Relaxed structures from a DFT study of a free-standing 1.73 nm thick (100) film of Mo (Im-3m); 11 atomic layers

They can include metastable forms, forms that only their symmetry keeps from distorting, and reference structures, such as a clean host or a free molecule. Many lattices were held, and may come from another functional.

A film (11 Mo atoms), relaxed in PBEsol:
11
Lattice="3.1541 0 0 0 3.1541 0 0 0 30.8" pbc="T T F"
Mo 0 0 7.782
Mo 1.577 1.577 9.133
Mo 0 0 10.741
Mo 1.577 1.577 12.276
Mo 0 0 13.846
Mo 1.577 1.577 15.4
Mo 0 0 16.954
Mo 1.577 1.577 18.524
Mo 0 0 20.059
Mo 1.577 1.577 21.667
Mo 0 0 23.018

A film (11 Mo atoms), relaxed in r2SCAN:
11
Lattice="3.1541 0 0 0 3.1541 0 0 0 30.8" pbc="T T F"
Mo 0 0 7.679
Mo 1.577 1.577 9.056
Mo 0 0 10.685
Mo 1.577 1.577 12.236
Mo 0 0 13.829
Mo 1.577 1.577 15.4
Mo 0 0 16.971
Mo 1.577 1.577 18.564
Mo 0 0 20.115
Mo 1.577 1.577 21.744
Mo 0 0 23.121
